Relaxed point defects in MoS2 (P63/mmc)

Each is one defect in a periodic cell, named by the atoms that it adds and removes. Nearby atoms may have rearranged, and its site needn't be the most stable one. Unless it was free, the lattice is the bulk crystal's, which may come from another functional.

One interstitial S atom (Mo18S37, charge -2), relaxed in r2SCAN+rVV10:
55
Lattice="9.5191 0 0 4.7595 8.2437 0 0 0 12.4349" pbc="T T T"
S 4.754 8.234 0
S 7.916 0.944 1.712
S 1.614 0.953 1.722
S 4.761 0.958 1.694
S 3.193 3.679 1.697
S 6.33 3.676 1.698
S 9.52 3.667 1.67
S 4.758 6.426 1.703
S 7.92 6.438 1.668
S 11.115 6.437 1.671
Mo 7.929 4.593 3.22
Mo 11.103 4.591 3.219
Mo 9.513 7.35 3.216
Mo 9.518 1.844 3.255
Mo 3.178 1.856 3.293
Mo 6.335 1.859 3.294
Mo 4.761 4.586 3.298
Mo 6.339 7.348 3.252
Mo 12.689 7.344 3.251
S 1.583 0.931 4.815
S 4.76 0.915 4.815
S 7.936 0.932 4.81
S 3.154 3.695 4.814
S 6.369 3.695 4.814
S 9.52 3.698 4.78
S 4.76 6.437 4.81
S 7.947 6.423 4.774
S 11.084 6.42 4.775
S 9.518 1.807 7.62
S 4.758 4.546 7.648
S 7.91 4.549 7.615
S 11.123 4.548 7.614
S 6.342 7.312 7.618
S 9.518 7.329 7.613
S 12.696 7.313 7.612
S 3.193 1.823 7.653
S 6.332 1.821 7.654
Mo 9.517 3.659 9.133
Mo 7.943 6.386 9.135
Mo 11.1 6.388 9.133
Mo 1.589 0.9 9.178
Mo 4.765 0.894 9.211
Mo 7.938 0.896 9.177
Mo 3.175 3.653 9.209
Mo 6.349 3.651 9.209
Mo 4.76 6.4 9.173
S 9.52 1.823 10.723
S 7.948 4.569 10.731
S 11.086 4.567 10.731
S 6.364 7.298 10.716
S 9.518 7.286 10.733
S 12.664 7.291 10.707
S 3.165 1.807 10.758
S 6.358 1.805 10.76
S 4.758 4.577 10.758

One interstitial S atom (Mo18S37, charge -1, atomic moments summing to 0.8 μB), relaxed in r2SCAN+rVV10:
55
Lattice="9.5191 0 0 4.7595 8.2437 0 0 0 12.4349" pbc="T T T"
S 1.661 1.132 1.73
S 4.789 1.104 1.685
S 7.923 1.129 1.717
S 3.216 3.826 1.673
S 6.359 3.826 1.669
S 9.545 3.819 1.657
S 4.784 6.634 1.663
S 7.951 6.588 1.65
S 11.138 6.588 1.652
Mo 9.545 2.003 3.249
Mo 4.789 4.749 3.246
Mo 7.951 4.744 3.201
Mo 11.131 4.742 3.201
Mo 6.379 7.514 3.231
Mo 9.54 7.49 3.204
Mo 12.703 7.513 3.228
Mo 3.217 2.014 3.277
Mo 6.353 2.016 3.277
S 1.618 1.087 4.804
S 4.787 1.054 4.804
S 7.956 1.088 4.8
S 3.196 3.86 4.788
S 6.376 3.856 4.788
S 9.545 3.852 4.763
S 4.786 6.596 4.767
S 7.969 6.569 4.758
S 11.117 6.567 4.758
S 7.902 4.388 7.641
S 11.081 4.384 7.641
S 6.322 7.155 7.628
S 9.491 7.19 7.625
S 12.66 7.157 7.624
S 9.493 1.648 7.662
S 3.161 1.677 7.67
S 6.309 1.675 7.67
S 4.733 4.391 7.665
Mo 1.575 0.73 9.2
Mo 7.899 0.73 9.197
Mo 4.738 0.754 9.224
Mo 3.147 3.501 9.227
Mo 6.327 3.499 9.227
Mo 9.489 3.495 9.182
Mo 4.733 6.241 9.179
Mo 7.924 6.227 9.152
Mo 11.062 6.23 9.152
S 6.355 7.115 10.711
S 9.489 7.14 10.744
S 12.618 7.112 10.699
S 9.494 1.607 10.766
S 3.14 1.656 10.776
S 6.327 1.655 10.778
S 4.733 4.425 10.772
S 7.919 4.418 10.759
S 11.062 4.417 10.756
S 9.519 0.004 12.429

One interstitial Mo atom (Mo19S36, charge +4), relaxed in r2SCAN+rVV10:
55
Lattice="9.5191 0 0 4.7595 8.2437 0 0 0 12.4349" pbc="T T T"
Mo 9.51 0.004 0.006
S 7.905 0.923 1.549
S 6.354 3.665 1.541
S 1.614 0.888 1.569
S 4.758 0.905 1.56
S 3.171 3.66 1.552
S 9.524 3.675 1.564
S 4.788 6.401 1.57
S 7.95 6.401 1.575
S 11.1 6.403 1.574
Mo 3.18 1.831 3.104
Mo 6.334 1.833 3.098
Mo 9.518 1.839 3.109
Mo 4.759 4.553 3.099
Mo 7.927 4.566 3.118
Mo 11.109 4.569 3.12
Mo 6.374 7.301 3.146
Mo 9.519 7.323 3.126
Mo 12.679 7.312 3.118
S 1.593 0.92 4.666
S 4.765 0.93 4.667
S 7.93 0.918 4.658
S 9.521 3.65 4.67
S 3.188 3.657 4.666
S 6.337 3.651 4.665
S 4.76 6.394 4.669
S 7.946 6.397 4.691
S 11.115 6.409 4.679
S 3.164 1.834 7.75
S 6.333 1.846 7.738
S 9.519 1.851 7.76
S 4.757 4.589 7.754
S 7.942 4.595 7.765
S 11.089 4.588 7.762
S 6.35 7.326 7.769
S 9.512 7.312 7.763
S 12.683 7.323 7.761
Mo 1.599 0.932 9.309
Mo 4.759 0.92 9.303
Mo 7.906 0.943 9.282
Mo 3.168 3.675 9.306
Mo 6.352 3.678 9.309
Mo 9.518 3.691 9.331
Mo 4.761 6.402 9.311
Mo 7.943 6.411 9.332
Mo 11.098 6.413 9.325
S 3.177 1.841 10.853
S 6.329 1.842 10.852
S 9.492 1.842 10.861
S 4.754 4.57 10.861
S 7.923 4.58 10.888
S 11.108 4.584 10.876
S 6.36 7.322 10.88
S 9.52 7.338 10.87
S 12.675 7.353 10.858

One interstitial Mo atom (Mo19S36, charge +2), relaxed in r2SCAN+rVV10:
55
Lattice="9.5191 0 0 4.7595 8.2437 0 0 0 12.4349" pbc="T T T"
Mo 3.144 1.816 0.394
S 7.923 0.927 1.648
S 6.34 3.664 1.641
S 9.517 3.662 1.645
S 4.761 6.403 1.648
S 7.926 6.416 1.646
S 11.089 6.406 1.64
S 1.572 0.913 1.745
S 4.739 0.924 1.733
S 3.165 3.643 1.732
Mo 6.345 1.847 3.214
Mo 9.489 1.844 3.221
Mo 4.77 4.574 3.213
Mo 7.924 4.576 3.188
Mo 11.073 4.585 3.216
Mo 6.339 7.297 3.223
Mo 9.506 7.299 3.217
Mo 12.676 7.32 3.185
Mo 3.155 1.82 3.348
S 1.534 0.888 4.812
S 4.788 0.892 4.804
S 7.917 0.897 4.76
S 3.165 3.703 4.802
S 6.358 3.673 4.769
S 9.498 3.671 4.771
S 4.733 6.41 4.76
S 7.926 6.395 4.772
S 11.109 6.415 4.761
S 3.185 1.836 7.624
S 6.391 1.845 7.661
S 9.499 1.842 7.664
S 4.798 4.608 7.661
S 7.943 4.583 7.69
S 11.088 4.605 7.661
S 6.346 7.301 7.663
S 9.536 7.295 7.659
S 12.699 7.329 7.698
Mo 1.564 0.9 9.165
Mo 4.817 0.896 9.16
Mo 7.946 0.923 9.245
Mo 3.187 3.721 9.16
Mo 6.358 3.668 9.238
Mo 9.535 3.668 9.236
Mo 4.774 6.418 9.246
Mo 7.946 6.423 9.235
Mo 11.116 6.416 9.247
S 3.193 1.843 10.552
S 6.339 1.826 10.78
S 9.546 1.829 10.782
S 4.755 4.572 10.781
S 7.943 4.583 10.792
S 11.128 4.57 10.785
S 6.36 7.348 10.782
S 9.524 7.347 10.785
S 12.699 7.328 10.806

One interstitial Mo atom (Mo19S36, charge +3, atomic moments summing to 2.7 μB), relaxed in r2SCAN+rVV10:
55
Lattice="9.5191 0 0 4.7595 8.2437 0 0 0 12.4349" pbc="T T T"
S 1.588 0.91 1.628
S 4.76 0.909 1.586
S 7.932 0.912 1.623
S 3.171 3.661 1.584
S 6.352 3.663 1.574
S 9.521 3.666 1.6
S 4.76 6.41 1.621
S 7.939 6.406 1.601
S 11.104 6.407 1.604
Mo 3.19 1.836 3.136
Mo 6.326 1.839 3.134
Mo 4.76 4.55 3.132
Mo 7.927 4.57 3.148
Mo 9.514 1.844 3.178
Mo 11.106 4.571 3.151
Mo 6.359 7.308 3.178
Mo 9.517 7.323 3.152
Mo 12.674 7.311 3.179
S 1.605 0.922 4.706
S 4.763 0.924 4.699
S 7.915 0.922 4.708
S 3.187 3.656 4.699
S 6.335 3.653 4.697
S 9.519 3.669 4.714
S 4.76 6.385 4.708
S 7.942 6.399 4.715
S 11.098 6.402 4.717
S 3.18 1.842 7.711
S 6.336 1.844 7.713
S 9.518 1.858 7.72
S 4.759 4.574 7.715
S 7.943 4.591 7.731
S 11.091 4.588 7.73
S 6.363 7.321 7.72
S 9.515 7.319 7.729
S 12.673 7.322 7.722
Mo 1.604 0.932 9.25
Mo 7.919 0.936 9.25
Mo 4.761 0.921 9.276
Mo 3.172 3.673 9.277
Mo 6.351 3.674 9.28
Mo 9.518 3.694 9.296
Mo 4.764 6.4 9.251
Mo 7.952 6.405 9.295
Mo 11.088 6.407 9.292
S 3.174 1.837 10.825
S 6.339 1.838 10.828
S 9.518 1.833 10.807
S 4.757 4.578 10.829
S 11.107 4.583 10.845
S 6.346 7.332 10.806
S 9.518 7.335 10.842
S 12.69 7.333 10.8
S 7.925 4.581 10.854
Mo 9.518 0 12.432

One interstitial Mo atom (Mo19S36, charge +1, atomic moments summing to 0.8 μB), relaxed in r2SCAN+rVV10:
55
Lattice="9.5191 0 0 4.7595 8.2437 0 0 0 12.4349" pbc="T T T"
Mo 3.075 1.798 0.402
S 6.329 3.661 1.647
S 11.078 6.403 1.635
S 1.497 0.861 1.711
S 4.716 0.945 1.705
S 7.896 0.918 1.653
S 3.177 3.632 1.709
S 9.508 3.643 1.652
S 4.74 6.389 1.657
S 7.904 6.413 1.653
Mo 6.326 1.844 3.218
Mo 9.466 1.817 3.23
Mo 4.759 4.564 3.225
Mo 7.916 4.569 3.191
Mo 11.073 4.579 3.206
Mo 6.31 7.288 3.238
Mo 9.494 7.301 3.207
Mo 12.657 7.313 3.193
Mo 3.129 1.812 3.338
S 1.521 0.881 4.812
S 4.766 0.888 4.791
S 7.894 0.889 4.77
S 3.148 3.691 4.793
S 6.353 3.667 4.773
S 9.495 3.664 4.764
S 4.713 6.4 4.773
S 7.924 6.392 4.768
S 11.089 6.407 4.756
S 3.207 1.846 7.628
S 6.409 1.854 7.66
S 9.521 1.853 7.667
S 4.818 4.614 7.661
S 7.959 4.591 7.692
S 11.102 4.611 7.662
S 6.368 7.312 7.664
S 9.551 7.304 7.66
S 12.718 7.338 7.696
Mo 1.593 0.915 9.168
Mo 4.834 0.907 9.162
Mo 7.966 0.932 9.244
Mo 3.206 3.727 9.161
Mo 6.375 3.676 9.238
Mo 9.552 3.677 9.238
Mo 4.794 6.428 9.243
Mo 7.963 6.431 9.237
Mo 11.132 6.423 9.243
S 3.226 1.859 10.585
S 6.359 1.83 10.779
S 9.571 1.837 10.784
S 4.77 4.584 10.778
S 7.958 4.591 10.796
S 11.148 4.579 10.784
S 12.716 7.337 10.802
S 6.379 7.363 10.782
S 9.545 7.356 10.783

Mo in place of one S atom (Mo19S35, charge +2, atomic moments summing to 1.8 μB), loosely relaxed in r2SCAN+rVV10:
54
Lattice="9.5191 0 0 4.7595 8.2437 0 0 0 12.4349" pbc="T T T"
S 7.786 0.834 1.641
S 6.214 3.603 1.649
S 4.637 6.332 1.649
S 1.466 0.837 1.66
S 4.609 0.848 1.657
S 3.033 3.586 1.667
S 9.388 3.603 1.66
S 7.798 6.337 1.668
S 10.97 6.32 1.657
Mo 3.028 1.763 3.236
Mo 6.193 1.774 3.199
Mo 9.385 1.756 3.172
Mo 4.623 4.502 3.221
Mo 7.791 4.495 3.226
Mo 10.971 4.492 3.235
Mo 6.201 7.249 3.227
Mo 12.564 7.227 3.2
Mo 9.386 7.252 3.215
S 7.807 0.846 4.709
S 1.402 0.848 4.805
S 4.63 0.847 4.761
S 9.367 3.543 4.806
S 3.049 3.595 4.78
S 6.208 3.593 4.77
S 4.626 6.33 4.771
S 7.805 6.34 4.77
S 10.978 6.337 4.763
Mo 8.887 1.466 6.841
S 3.299 1.921 7.695
S 6.617 1.959 7.677
S 8.118 4.629 7.688
S 11.254 4.628 7.691
S 4.932 4.67 7.73
S 6.489 7.449 7.692
S 9.675 7.407 7.664
S 12.949 7.487 7.676
Mo 1.704 1.032 9.241
Mo 4.937 0.982 9.22
Mo 3.327 3.745 9.247
Mo 9.688 3.697 9.238
Mo 8.111 6.506 9.227
Mo 11.259 6.516 9.219
Mo 6.542 3.761 9.271
Mo 4.947 6.518 9.272
Mo 8.092 0.996 9.359
S 3.32 1.888 10.785
S 6.471 1.929 10.842
S 9.68 1.916 10.828
S 4.923 4.663 10.812
S 8.132 4.67 10.802
S 11.235 4.663 10.785
S 6.534 7.439 10.802
S 9.691 7.416 10.784
S 12.845 7.369 10.842

Mo in place of one S atom (Mo19S35, charge -2, atomic moments summing to 1.7 μB), relaxed in r2SCAN+rVV10:
54
Lattice="9.5191 0 0 4.7595 8.2437 0 0 0 12.4349" pbc="T T T"
S 1.577 0.899 1.589
S 4.737 0.902 1.594
S 7.899 0.897 1.587
S 3.167 3.659 1.579
S 6.334 3.667 1.579
S 9.501 3.657 1.587
S 4.753 6.401 1.586
S 7.916 6.395 1.585
S 11.085 6.388 1.59
Mo 3.153 1.843 3.145
Mo 9.492 1.816 3.115
Mo 6.306 1.851 3.139
Mo 4.753 4.571 3.142
Mo 7.905 4.57 3.147
Mo 11.102 4.551 3.143
Mo 6.333 7.295 3.147
Mo 9.488 7.292 3.14
Mo 12.671 7.282 3.14
S 1.542 0.922 4.701
S 4.74 0.899 4.681
S 7.92 0.91 4.694
S 9.503 3.616 4.702
S 3.17 3.66 4.704
S 6.332 3.661 4.701
S 4.748 6.4 4.692
S 7.921 6.397 4.7
S 11.085 6.39 4.687
Mo 9.55 1.85 7.119
S 3.15 1.848 7.728
S 6.394 1.846 7.725
S 7.966 4.527 7.727
S 11.111 4.537 7.729
S 4.777 4.585 7.733
S 9.533 7.329 7.725
S 6.326 7.372 7.726
S 12.736 7.357 7.724
Mo 1.596 0.93 9.29
Mo 4.781 0.924 9.282
Mo 7.975 0.937 9.278
Mo 3.201 3.674 9.283
Mo 6.362 3.671 9.283
Mo 9.541 3.663 9.294
Mo 4.779 6.416 9.281
Mo 7.95 6.416 9.273
Mo 11.129 6.419 9.279
S 3.195 1.841 10.839
S 6.364 1.838 10.837
S 9.538 1.837 10.815
S 4.778 4.585 10.843
S 7.943 4.585 10.834
S 11.133 4.586 10.839
S 6.362 7.326 10.832
S 9.533 7.327 10.823
S 12.712 7.332 10.834

Mo in place of one S atom (Mo19S35, charge -4), loosely relaxed in r2SCAN+rVV10:
54
Lattice="9.5191 0 0 4.7595 8.2437 0 0 0 12.4349" pbc="T T T"
S 4.745 0.924 1.679
S 3.164 3.661 1.658
S 6.333 3.663 1.663
S 4.752 6.403 1.667
S 7.92 6.406 1.686
S 11.101 6.401 1.681
S 1.505 0.942 1.782
S 7.991 0.948 1.781
S 9.504 3.582 1.775
Mo 3.146 1.867 3.231
Mo 6.336 1.868 3.225
Mo 7.891 4.548 3.23
Mo 11.121 4.543 3.232
Mo 4.747 4.571 3.223
Mo 6.298 7.303 3.232
Mo 9.508 7.323 3.237
Mo 12.716 7.298 3.228
Mo 9.506 1.825 3.442
S 4.749 0.926 4.765
S 3.174 3.666 4.798
S 6.329 3.667 4.795
S 4.754 6.395 4.796
S 7.933 6.411 4.768
S 11.101 6.403 4.767
S 7.867 0.885 5.045
S 9.53 3.717 5.031
S 1.635 0.91 5.052
Mo 9.501 1.826 6.403
S 3.184 1.853 7.656
S 6.362 1.856 7.652
S 4.773 4.578 7.674
S 7.918 4.557 7.661
S 11.139 4.559 7.657
S 6.326 7.312 7.66
S 9.542 7.335 7.685
S 12.73 7.312 7.65
Mo 1.575 0.928 9.135
Mo 7.974 0.928 9.135
Mo 9.532 3.642 9.137
Mo 4.778 0.924 9.243
Mo 3.194 3.666 9.224
Mo 6.351 3.669 9.226
Mo 4.773 6.399 9.223
Mo 7.947 6.414 9.23
Mo 11.127 6.411 9.239
S 9.529 1.83 10.651
S 7.968 4.557 10.748
S 6.351 7.357 10.747
S 3.149 1.816 10.753
S 6.393 1.821 10.758
S 4.767 4.574 10.797
S 11.09 4.553 10.752
S 9.533 7.325 10.782
S 12.714 7.355 10.756

Mo in place of one S atom (Mo19S35, charge +1, atomic moments summing to 0.9 μB), loosely relaxed in r2SCAN+rVV10:
54
Lattice="9.5191 0 0 4.7595 8.2437 0 0 0 12.4349" pbc="T T T"
S 1.516 0.864 1.636
S 4.671 0.876 1.641
S 7.844 0.866 1.633
S 3.084 3.615 1.642
S 6.262 3.622 1.636
S 9.438 3.63 1.635
S 4.68 6.362 1.635
S 7.845 6.363 1.644
S 11.026 6.359 1.64
Mo 3.083 1.786 3.208
Mo 6.258 1.795 3.194
Mo 9.441 1.787 3.159
Mo 4.67 4.528 3.198
Mo 7.842 4.523 3.202
Mo 11.02 4.526 3.207
Mo 6.252 7.276 3.202
Mo 9.434 7.279 3.192
Mo 12.616 7.269 3.195
S 4.681 0.87 4.742
S 7.886 0.889 4.739
S 6.258 3.62 4.749
S 4.676 6.356 4.749
S 7.852 6.365 4.744
S 11.025 6.367 4.742
S 1.468 0.879 4.773
S 3.093 3.62 4.753
S 9.428 3.582 4.773
Mo 8.942 1.487 6.996
S 3.246 1.885 7.712
S 6.583 1.94 7.711
S 4.878 4.64 7.735
S 8.047 4.602 7.695
S 11.194 4.601 7.71
S 6.427 7.406 7.696
S 9.633 7.385 7.688
S 12.908 7.465 7.707
Mo 1.622 0.975 9.234
Mo 4.889 0.955 9.245
Mo 9.594 3.656 9.232
Mo 8.057 6.478 9.239
Mo 11.21 6.491 9.244
Mo 3.281 3.72 9.25
Mo 6.474 3.746 9.289
Mo 4.898 6.471 9.288
Mo 8.039 0.969 9.388
S 3.257 1.862 10.778
S 9.627 1.887 10.84
S 4.857 4.628 10.834
S 8.07 4.645 10.808
S 11.178 4.622 10.777
S 6.477 7.402 10.807
S 9.636 7.386 10.801
S 6.411 1.906 10.87
S 12.795 7.333 10.868

Mo in place of one S atom (Mo19S35, charge -1, atomic moments summing to 2.6 μB), loosely relaxed in r2SCAN+rVV10:
54
Lattice="9.5191 0 0 4.7595 8.2437 0 0 0 12.4349" pbc="T T T"
S 1.59 0.902 1.584
S 4.755 0.91 1.594
S 7.921 0.903 1.585
S 3.164 3.656 1.592
S 6.342 3.656 1.594
S 9.514 3.664 1.585
S 4.755 6.403 1.594
S 7.924 6.401 1.596
S 11.103 6.402 1.594
Mo 9.514 1.82 3.12
Mo 9.511 7.315 3.149
Mo 3.163 1.823 3.151
Mo 6.341 1.822 3.153
Mo 4.749 4.566 3.15
Mo 7.925 4.564 3.154
Mo 11.097 4.565 3.153
Mo 6.335 7.317 3.153
Mo 12.687 7.317 3.153
S 1.564 0.92 4.714
S 4.755 0.907 4.704
S 7.953 0.921 4.716
S 9.517 3.626 4.719
S 3.168 3.655 4.708
S 6.339 3.654 4.707
S 4.753 6.4 4.706
S 7.927 6.402 4.707
S 11.1 6.404 4.707
Mo 9.467 1.853 7.088
S 3.144 1.842 7.717
S 6.392 1.839 7.722
S 7.961 4.521 7.715
S 11.102 4.538 7.722
S 4.772 4.582 7.723
S 9.526 7.325 7.714
S 6.319 7.368 7.711
S 12.725 7.356 7.721
Mo 1.579 0.927 9.274
Mo 4.769 0.918 9.27
Mo 7.956 0.926 9.286
Mo 3.193 3.67 9.272
Mo 6.356 3.667 9.276
Mo 9.528 3.659 9.288
Mo 4.772 6.414 9.272
Mo 7.939 6.413 9.261
Mo 11.119 6.414 9.272
S 3.182 1.836 10.825
S 6.345 1.835 10.837
S 9.526 1.832 10.809
S 4.77 4.582 10.831
S 7.934 4.585 10.826
S 11.126 4.581 10.832
S 6.356 7.328 10.819
S 9.522 7.323 10.811
S 12.702 7.318 10.834

Mo in place of one S atom (Mo19S35, charge +3, atomic moments summing to 0.9 μB), relaxed in r2SCAN+rVV10:
54
Lattice="9.5191 0 0 4.7595 8.2437 0 0 0 12.4349" pbc="T T T"
S 3.171 3.628 1.649
S 4.763 6.371 1.638
S 1.591 0.874 1.664
S 4.77 0.885 1.661
S 7.937 0.876 1.667
S 6.359 3.626 1.651
S 9.522 3.623 1.679
S 7.937 6.359 1.66
S 11.114 6.363 1.664
Mo 3.176 1.81 3.219
Mo 6.349 1.811 3.226
Mo 9.518 1.783 3.214
Mo 4.759 4.537 3.213
Mo 7.922 4.53 3.235
Mo 11.118 4.524 3.232
Mo 6.332 7.264 3.214
Mo 9.518 7.287 3.213
Mo 12.713 7.272 3.218
S 1.598 0.863 4.773
S 4.764 0.883 4.756
S 7.943 0.871 4.794
S 3.193 3.634 4.769
S 6.336 3.638 4.774
S 9.524 3.609 4.823
S 4.768 6.356 4.766
S 7.937 6.376 4.766
S 11.112 6.374 4.754
Mo 9.566 1.685 6.364
S 3.103 1.886 7.688
S 6.394 1.885 7.687
S 4.751 4.616 7.717
S 7.934 4.573 7.672
S 11.095 4.577 7.678
S 6.272 7.419 7.667
S 9.507 7.362 7.656
S 12.738 7.393 7.676
Mo 1.535 0.963 9.249
Mo 4.753 0.951 9.205
Mo 7.989 0.972 9.226
Mo 6.367 3.699 9.241
Mo 9.512 3.678 9.217
Mo 4.758 6.477 9.249
Mo 7.931 6.461 9.2
Mo 11.097 6.457 9.203
Mo 3.15 3.699 9.25
S 3.154 1.846 10.79
S 6.36 1.842 10.776
S 9.51 1.881 10.782
S 4.761 4.616 10.792
S 7.961 4.628 10.778
S 11.067 4.62 10.783
S 6.366 7.382 10.792
S 9.511 7.366 10.76
S 12.664 7.391 10.781

One S vacancy (Mo38S75, charge -2, atomic moments summing to 1.7 μB), loosely relaxed in r2SCAN+rVV10:
113
Lattice="-11.1056 -8.2437 0 1.5865 -13.7396 0 -3.173 -5.4958 12.4349" pbc="T T T"
S -7.933 -21.068 1.548
S -9.521 -18.318 1.547
S -6.348 -18.319 1.549
S -7.935 -15.572 1.548
S -4.762 -15.571 1.549
S -1.588 -15.571 1.549
S -6.349 -12.824 1.549
S -0.003 -12.824 1.547
S -11.107 -10.075 1.55
S -7.935 -10.075 1.55
S -4.762 -10.075 1.55
S -1.588 -10.076 1.549
S -0.002 -7.329 1.549
S -9.521 -12.823 1.551
S -3.175 -12.823 1.55
S -6.349 -7.327 1.55
S -3.175 -7.328 1.551
S -4.761 -4.579 1.55
S -1.588 -4.579 1.551
Mo -9.52 -20.15 3.102
Mo -6.348 -20.148 3.108
Mo -7.934 -17.403 3.107
Mo -4.761 -17.402 3.109
Mo -9.52 -14.654 3.108
Mo -6.348 -14.654 3.108
Mo -3.174 -14.654 3.108
Mo 0 -14.652 3.108
Mo -11.106 -11.905 3.109
Mo -7.933 -11.905 3.108
Mo -4.76 -11.906 3.108
Mo -1.586 -11.906 3.108
Mo -9.521 -9.156 3.108
Mo -6.347 -9.158 3.109
Mo -3.173 -9.159 3.108
Mo 0 -9.16 3.108
Mo -4.761 -6.41 3.108
Mo -1.587 -6.411 3.108
Mo -3.174 -3.661 3.109
S -7.939 -21.064 4.667
S -9.52 -18.324 4.666
S -6.35 -18.319 4.668
S -3.175 -18.319 4.666
S -11.107 -15.573 4.666
S -7.935 -15.573 4.667
S -4.761 -15.571 4.667
S -1.587 -15.569 4.666
S -9.52 -12.824 4.667
S -6.348 -12.823 4.666
S -3.173 -12.823 4.666
S 0.002 -12.821 4.667
S -11.107 -10.074 4.668
S -7.936 -10.074 4.667
S -4.761 -10.076 4.667
S -1.587 -10.077 4.668
S -6.35 -7.327 4.667
S -3.175 -7.328 4.666
S -1.588 -4.58 4.666
S -1.567 -17.391 7.744
S -12.681 -14.67 7.743
S -9.513 -14.673 7.745
S -6.343 -14.666 7.741
S -3.15 -14.646 7.745
S -7.935 -11.898 7.742
S -4.741 -11.903 7.741
S -6.354 -9.148 7.746
S -4.767 -6.406 7.743
S -11.054 -22.832 7.764
S -6.418 -20.149 7.765
S -11.064 -17.474 7.766
S -7.962 -17.473 7.764
S -4.762 -17.406 7.751
S -11.097 -11.896 7.755
S -1.504 -11.904 7.765
S -3.159 -9.164 7.753
S -9.555 -9.092 7.765
Mo -9.51 -23.809 9.318
Mo -12.682 -18.322 9.316
Mo -6.345 -18.323 9.314
Mo -3.161 -18.313 9.295
Mo -11.098 -15.592 9.304
Mo -7.926 -15.59 9.301
Mo -4.744 -15.566 9.295
Mo -1.564 -15.559 9.302
Mo -12.684 -12.834 9.298
Mo -9.512 -12.836 9.297
Mo -6.34 -12.824 9.29
Mo -3.154 -12.817 9.303
Mo -7.941 -10.066 9.302
Mo -4.763 -10.072 9.297
Mo -6.356 -7.319 9.304
Mo -3.175 -7.325 9.296
Mo -11.089 -21.062 9.384
Mo -7.942 -21.06 9.381
Mo -9.514 -18.339 9.38
S -1.573 -17.399 10.85
S -6.338 -14.655 10.845
S -3.158 -14.649 10.85
S -7.926 -11.908 10.847
S -4.754 -11.905 10.848
S -11.097 -22.906 10.89
S -7.924 -22.906 10.889
S -9.514 -20.153 10.914
S -12.694 -20.146 10.89
S -6.334 -20.144 10.889
S -11.107 -17.402 10.889
S -7.917 -17.399 10.887
S -4.747 -17.396 10.853
S -12.685 -14.663 10.851
S -9.51 -14.666 10.851
S -11.095 -11.917 10.855
S -6.347 -9.153 10.85
S -3.176 -9.156 10.855
S -4.758 -6.405 10.85

One Mo vacancy (Mo37S76, charge -4), relaxed in r2SCAN+rVV10:
113
Lattice="-11.1056 -8.2437 0 1.5865 -13.7396 0 -3.173 -5.4958 12.4349" pbc="T T T"
S -4.798 -15.604 1.546
S -7.945 -15.517 1.549
S -3.206 -12.857 1.549
S -9.529 -12.772 1.545
S -6.346 -12.823 1.543
S -7.884 -10.091 1.547
S -4.715 -10.094 1.545
S -6.298 -7.359 1.546
S -3.142 -7.338 1.55
S -0.001 -7.265 1.544
S -7.865 -21.105 1.587
S -6.41 -18.357 1.568
S -9.529 -18.224 1.557
S -1.634 -15.596 1.552
S -0.059 -12.855 1.583
S -1.534 -10.106 1.565
S -11.112 -10.007 1.571
S -4.787 -4.602 1.55
S -1.595 -4.544 1.552
Mo -6.309 -20.219 3.105
Mo -4.8 -17.431 3.103
Mo -7.982 -17.344 3.098
Mo -3.22 -14.686 3.105
Mo -9.528 -14.593 3.103
Mo -6.354 -14.641 3.104
Mo -0.068 -14.647 3.108
Mo -1.618 -11.964 3.104
Mo -11.113 -11.861 3.106
Mo -7.917 -11.906 3.105
Mo -4.766 -11.922 3.104
Mo -9.448 -9.16 3.109
Mo -6.293 -9.184 3.105
Mo -3.136 -9.175 3.103
Mo 0.027 -9.089 3.098
Mo -4.733 -6.434 3.103
Mo -1.58 -6.375 3.104
Mo -3.207 -3.675 3.105
S -7.851 -21.115 4.642
S -6.412 -18.355 4.637
S -9.528 -18.254 4.612
S -0.069 -12.861 4.64
S -1.531 -10.104 4.638
S -11.112 -10.009 4.644
S -3.202 -18.342 4.657
S -4.799 -15.605 4.662
S -1.637 -15.598 4.659
S -11.106 -15.515 4.661
S -7.946 -15.524 4.656
S -3.207 -12.857 4.661
S -9.528 -12.774 4.665
S -6.346 -12.824 4.666
S -7.881 -10.093 4.664
S -4.714 -10.094 4.663
S -6.297 -7.359 4.662
S -3.142 -7.339 4.657
S -1.596 -4.546 4.659
S -11.106 -22.897 7.759
S -9.517 -20.151 7.758
S -6.343 -20.151 7.76
S -11.1 -17.401 7.756
S -7.932 -17.403 7.757
S -4.756 -17.405 7.768
S -1.584 -17.403 7.772
S -12.691 -14.653 7.77
S -9.518 -14.654 7.765
S -6.342 -14.657 7.767
S -3.169 -14.656 7.766
S -11.106 -11.906 7.768
S -7.932 -11.907 7.767
S -4.757 -11.907 7.765
S -1.582 -11.909 7.757
S -9.519 -9.157 7.759
S -6.344 -9.156 7.764
S -3.169 -9.157 7.765
S -4.757 -6.409 7.769
Mo -9.52 -23.814 9.324
Mo -11.105 -21.069 9.319
Mo -7.93 -21.068 9.319
Mo -12.688 -18.321 9.321
Mo -9.519 -18.318 9.317
Mo -6.345 -18.32 9.323
Mo -3.173 -18.321 9.33
Mo -11.105 -15.572 9.324
Mo -7.931 -15.574 9.322
Mo -4.755 -15.574 9.324
Mo -1.583 -15.569 9.327
Mo -12.689 -12.824 9.33
Mo -9.52 -12.822 9.325
Mo -6.344 -12.825 9.324
Mo -3.17 -12.824 9.322
Mo -7.933 -10.074 9.322
Mo -4.758 -10.076 9.323
Mo -6.344 -7.326 9.325
Mo -3.172 -7.326 9.326
S -11.105 -22.896 10.887
S -7.933 -22.898 10.88
S -12.689 -20.151 10.88
S -9.517 -20.151 10.876
S -6.345 -20.15 10.881
S -11.103 -17.404 10.878
S -7.932 -17.405 10.878
S -4.757 -17.405 10.89
S -1.584 -17.401 10.889
S -12.688 -14.653 10.889
S -9.517 -14.655 10.882
S -6.342 -14.657 10.882
S -3.168 -14.654 10.888
S -11.105 -11.907 10.889
S -7.93 -11.905 10.881
S -4.757 -11.907 10.88
S -6.345 -9.159 10.88
S -3.17 -9.159 10.881
S -4.759 -6.409 10.892
